Relaxed structures from a DFT study of NH2 adsorbed on Ru(0001) precovered with 5.9 O per nm²

They can include metastable forms and reference structures, such as a clean host or a free molecule. Learned potentials proposed many of the starting structures, and made any amorphous part.

A slab (H2NO6Ru64), relaxed in rev-vdW-DF2 with the first 32 atoms held:
73
Lattice="10.8425 0 0 -5.4212 9.3898 0 0 0 22.5" pbc="T T F"
Ru 0 1.565 6
Ru 2.711 1.565 6
Ru 5.421 1.565 6
Ru 8.132 1.565 6
Ru -1.355 3.912 6
Ru 1.355 3.912 6
Ru 4.066 3.912 6
Ru 6.777 3.912 6
Ru -2.711 6.26 6
Ru 0 6.26 6
Ru 2.711 6.26 6
Ru 5.421 6.26 6
Ru -4.066 8.607 6
Ru -1.355 8.607 6
Ru 1.355 8.607 6
Ru 4.066 8.607 6
Ru 1.355 0.783 8.138
Ru 4.066 0.783 8.138
Ru 6.777 0.783 8.138
Ru 9.487 0.783 8.138
Ru 0 3.13 8.138
Ru 2.711 3.13 8.138
Ru 5.421 3.13 8.138
Ru 8.132 3.13 8.138
Ru -1.355 5.477 8.138
Ru 1.355 5.477 8.138
Ru 4.066 5.477 8.138
Ru 6.777 5.477 8.138
Ru -2.711 7.825 8.138
Ru 0 7.825 8.138
Ru 2.711 7.825 8.138
Ru 5.421 7.825 8.138
Ru 2.709 6.254 10.25
Ru 2.715 1.529 10.3
Ru 8.135 1.541 10.256
Ru -0.007 1.559 10.253
Ru 5.438 1.554 10.253
Ru -1.345 3.935 10.301
Ru 1.341 3.929 10.278
Ru 4.083 3.921 10.273
Ru 6.764 3.93 10.287
Ru -2.701 6.246 10.253
Ru 0.005 6.238 10.255
Ru 5.426 6.233 10.285
Ru -4.068 8.633 10.268
Ru -1.355 8.632 10.282
Ru 1.365 8.626 10.301
Ru 4.056 8.63 10.284
Ru 2.7 3.181 12.286
Ru -2.741 7.826 12.311
Ru 5.408 7.834 12.297
Ru 6.787 0.734 12.444
Ru 9.465 0.745 12.441
Ru 0.031 3.176 12.365
Ru 5.391 3.213 12.377
Ru 8.136 3.175 12.367
Ru 1.317 5.432 12.448
Ru 4.16 5.437 12.389
Ru 6.691 5.424 12.396
Ru 0.012 7.85 12.367
Ru 2.74 7.878 12.367
Ru 1.44 0.733 12.473
Ru 3.993 0.724 12.466
Ru -1.329 5.423 12.45
O 0.033 1.617 13.588
O 5.386 1.632 13.58
O 8.127 1.657 13.637
O -2.808 6.276 13.584
O 2.809 6.276 13.561
O 0.001 6.364 13.665
N 2.72 0.664 14.111
H 2.728 1.493 14.717
H -2.695 9.22 14.707

A slab (H2NO6Ru64), relaxed in rev-vdW-DF2 with the first 32 atoms held:
73
Lattice="10.8425 0 0 -5.4212 9.3898 0 0 0 22.5" pbc="T T F"
Ru 0 1.565 6
Ru 2.711 1.565 6
Ru 5.421 1.565 6
Ru 8.132 1.565 6
Ru -1.355 3.912 6
Ru 1.355 3.912 6
Ru 4.066 3.912 6
Ru 6.777 3.912 6
Ru -2.711 6.26 6
Ru 0 6.26 6
Ru 2.711 6.26 6
Ru 5.421 6.26 6
Ru -4.066 8.607 6
Ru -1.355 8.607 6
Ru 1.355 8.607 6
Ru 4.066 8.607 6
Ru 1.355 0.783 8.138
Ru 4.066 0.783 8.138
Ru 6.777 0.783 8.138
Ru 9.487 0.783 8.138
Ru 0 3.13 8.138
Ru 2.711 3.13 8.138
Ru 5.421 3.13 8.138
Ru 8.132 3.13 8.138
Ru -1.355 5.477 8.138
Ru 1.355 5.477 8.138
Ru 4.066 5.477 8.138
Ru 6.777 5.477 8.138
Ru -2.711 7.825 8.138
Ru 0 7.825 8.138
Ru 2.711 7.825 8.138
Ru 5.421 7.825 8.138
Ru 5.426 1.553 10.25
Ru -0.013 6.246 10.243
Ru 2.717 6.256 10.243
Ru 2.72 1.55 10.284
Ru -0.014 1.567 10.256
Ru 8.135 1.551 10.257
Ru -1.337 3.905 10.321
Ru 1.332 3.919 10.289
Ru 4.086 3.927 10.274
Ru 6.765 3.92 10.299
Ru -2.699 6.246 10.251
Ru 5.422 6.238 10.284
Ru -4.051 8.604 10.267
Ru -1.376 8.623 10.29
Ru 1.363 8.629 10.297
Ru 4.053 8.624 10.278
Ru 2.682 3.166 12.343
Ru 5.41 7.845 12.29
Ru 1.434 0.71 12.359
Ru 3.982 0.74 12.386
Ru 6.788 0.739 12.441
Ru 9.424 0.72 12.427
Ru 5.384 3.218 12.39
Ru 8.15 3.18 12.384
Ru -1.33 5.438 12.434
Ru 4.159 5.441 12.386
Ru 6.701 5.426 12.388
Ru 1.314 5.516 12.356
Ru -2.74 7.908 12.385
Ru -0.006 7.883 12.362
Ru 2.743 7.885 12.363
Ru 0.09 3.18 12.53
O 0.047 1.417 13.57
O 5.319 1.6 13.566
O -2.804 6.286 13.561
O 2.799 6.284 13.551
O 0.002 6.372 13.642
O 8.116 1.675 13.65
N 1.558 3.404 14.079
H 1.643 4.265 14.629
H 1.464 2.605 14.717

A slab (H2NO6Ru64), relaxed in rev-vdW-DF2 with the first 32 atoms held:
73
Lattice="10.8425 0 0 -5.4212 9.3898 0 0 0 22.5" pbc="T T F"
Ru 0 1.565 6
Ru 2.711 1.565 6
Ru 5.421 1.565 6
Ru 8.132 1.565 6
Ru -1.355 3.912 6
Ru 1.355 3.912 6
Ru 4.066 3.912 6
Ru 6.777 3.912 6
Ru -2.711 6.26 6
Ru 0 6.26 6
Ru 2.711 6.26 6
Ru 5.421 6.26 6
Ru -4.066 8.607 6
Ru -1.355 8.607 6
Ru 1.355 8.607 6
Ru 4.066 8.607 6
Ru 1.355 0.783 8.138
Ru 4.066 0.783 8.138
Ru 6.777 0.783 8.138
Ru 9.487 0.783 8.138
Ru 0 3.13 8.138
Ru 2.711 3.13 8.138
Ru 5.421 3.13 8.138
Ru 8.132 3.13 8.138
Ru -1.355 5.477 8.138
Ru 1.355 5.477 8.138
Ru 4.066 5.477 8.138
Ru 6.777 5.477 8.138
Ru -2.711 7.825 8.138
Ru 0 7.825 8.138
Ru 2.711 7.825 8.138
Ru 5.421 7.825 8.138
Ru 0.014 1.548 10.25
Ru 5.42 1.56 10.249
Ru 2.722 6.249 10.249
Ru 2.717 1.547 10.253
Ru 8.142 1.545 10.284
Ru -1.329 3.936 10.287
Ru 1.336 3.902 10.28
Ru 4.081 3.936 10.3
Ru 6.767 3.943 10.284
Ru -0.012 6.248 10.28
Ru 5.418 6.242 10.254
Ru -2.713 6.263 10.257
Ru -4.048 8.625 10.301
Ru -1.366 8.63 10.28
Ru 1.372 8.626 10.277
Ru 4.045 8.619 10.285
Ru 8.1 3.144 12.288
Ru 1.354 5.47 12.322
Ru -0.007 7.861 12.295
Ru 1.385 0.735 12.438
Ru 4.029 0.744 12.443
Ru 6.872 0.748 12.387
Ru 9.414 0.74 12.381
Ru 2.722 3.171 12.364
Ru 5.451 3.189 12.367
Ru 6.752 5.441 12.444
Ru -2.681 7.876 12.372
Ru 2.677 7.924 12.393
Ru 5.423 7.87 12.364
Ru -0.029 3.225 12.454
Ru 4.081 5.429 12.452
Ru -1.263 5.453 12.471
O -0.078 1.523 13.575
O 5.521 1.588 13.56
O -2.672 6.329 13.593
O 2.621 6.313 13.589
O 5.416 6.362 13.642
O 2.714 1.68 13.658
N -0.596 4.349 14.11
H -1.324 3.945 14.712
H 0.136 4.741 14.711

A slab (H2NO6Ru64), relaxed in rev-vdW-DF2 with the first 32 atoms held:
73
Lattice="10.8425 0 0 -5.4212 9.3898 0 0 0 22.5" pbc="T T F"
Ru 0 1.565 6
Ru 2.711 1.565 6
Ru 5.421 1.565 6
Ru 8.132 1.565 6
Ru -1.355 3.912 6
Ru 1.355 3.912 6
Ru 4.066 3.912 6
Ru 6.777 3.912 6
Ru -2.711 6.26 6
Ru 0 6.26 6
Ru 2.711 6.26 6
Ru 5.421 6.26 6
Ru -4.066 8.607 6
Ru -1.355 8.607 6
Ru 1.355 8.607 6
Ru 4.066 8.607 6
Ru 1.355 0.783 8.138
Ru 4.066 0.783 8.138
Ru 6.777 0.783 8.138
Ru 9.487 0.783 8.138
Ru 0 3.13 8.138
Ru 2.711 3.13 8.138
Ru 5.421 3.13 8.138
Ru 8.132 3.13 8.138
Ru -1.355 5.477 8.138
Ru 1.355 5.477 8.138
Ru 4.066 5.477 8.138
Ru 6.777 5.477 8.138
Ru -2.711 7.825 8.138
Ru 0 7.825 8.138
Ru 2.711 7.825 8.138
Ru 5.421 7.825 8.138
Ru 1.348 3.9 10.248
Ru 4.076 3.905 10.242
Ru -2.703 6.256 10.231
Ru 1.365 8.594 10.247
Ru 4.059 8.602 10.245
Ru -0.005 1.574 10.294
Ru 2.709 1.579 10.264
Ru 5.431 1.573 10.286
Ru 8.128 1.557 10.302
Ru -1.338 3.911 10.263
Ru 6.769 3.902 10.3
Ru -0.018 6.261 10.3
Ru 2.715 6.277 10.312
Ru 5.416 6.264 10.276
Ru -4.068 8.605 10.266
Ru -1.34 8.602 10.265
Ru -2.71 7.813 12.311
Ru 1.434 0.775 12.367
Ru 3.982 0.764 12.356
Ru 9.529 0.818 12.379
Ru 6.737 0.869 12.402
Ru 0.015 3.086 12.427
Ru 2.688 3.148 12.373
Ru 5.507 3.093 12.396
Ru 8.067 3.059 12.392
Ru -1.362 5.52 12.439
Ru 1.337 5.519 12.375
Ru 4.106 5.516 12.363
Ru 6.739 5.511 12.368
Ru -0.012 7.808 12.371
Ru 5.417 7.821 12.355
Ru 2.71 7.766 12.454
O -1.433 3.839 13.6
O 4.156 3.925 13.571
O 1.36 3.987 13.642
O -2.796 6.323 13.64
O 4.133 8.65 13.617
O 1.28 8.665 13.601
N 2.718 0.745 14.055
H 2.722 1.586 14.642
H -2.708 9.315 14.669

A slab (H2NO6Ru64), relaxed in rev-vdW-DF2 with the first 32 atoms held:
73
Lattice="10.8425 0 0 -5.4212 9.3898 0 0 0 22.5" pbc="T T F"
Ru 0 1.565 6
Ru 2.711 1.565 6
Ru 5.421 1.565 6
Ru 8.132 1.565 6
Ru -1.355 3.912 6
Ru 1.355 3.912 6
Ru 4.066 3.912 6
Ru 6.777 3.912 6
Ru -2.711 6.26 6
Ru 0 6.26 6
Ru 2.711 6.26 6
Ru 5.421 6.26 6
Ru -4.066 8.607 6
Ru -1.355 8.607 6
Ru 1.355 8.607 6
Ru 4.066 8.607 6
Ru 1.355 0.783 8.138
Ru 4.066 0.783 8.138
Ru 6.777 0.783 8.138
Ru 9.487 0.783 8.138
Ru 0 3.13 8.138
Ru 2.711 3.13 8.138
Ru 5.421 3.13 8.138
Ru 8.132 3.13 8.138
Ru -1.355 5.477 8.138
Ru 1.355 5.477 8.138
Ru 4.066 5.477 8.138
Ru 6.777 5.477 8.138
Ru -2.711 7.825 8.138
Ru 0 7.825 8.138
Ru 2.711 7.825 8.138
Ru 5.421 7.825 8.138
Ru 5.44 1.558 10.25
Ru 0.011 6.252 10.248
Ru 2.714 1.533 10.299
Ru 8.135 1.535 10.259
Ru -0.008 1.558 10.252
Ru -1.348 3.921 10.288
Ru 1.342 3.93 10.279
Ru 4.076 3.929 10.278
Ru 6.767 3.927 10.288
Ru -2.709 6.231 10.29
Ru 2.714 6.247 10.255
Ru 5.422 6.251 10.25
Ru -4.085 8.63 10.272
Ru -1.338 8.629 10.271
Ru 1.342 8.629 10.303
Ru 4.076 8.628 10.303
Ru 2.708 3.192 12.293
Ru -2.711 7.827 12.269
Ru 6.78 0.731 12.447
Ru 9.489 0.732 12.445
Ru 0.034 3.17 12.361
Ru 5.383 3.166 12.358
Ru 8.131 3.211 12.387
Ru -1.431 5.423 12.395
Ru 1.362 5.43 12.441
Ru 4.064 5.432 12.439
Ru 6.861 5.42 12.4
Ru -0.021 7.851 12.365
Ru 2.709 7.874 12.372
Ru 5.44 7.853 12.366
Ru 1.427 0.737 12.465
Ru 3.999 0.74 12.463
O 0.034 1.624 13.601
O 5.394 1.622 13.6
O 8.136 1.652 13.619
O -0.094 6.281 13.586
O 2.717 6.348 13.634
O 5.526 6.28 13.582
N 2.715 0.624 14.095
H 2.715 1.44 14.718
H -2.703 9.172 14.68
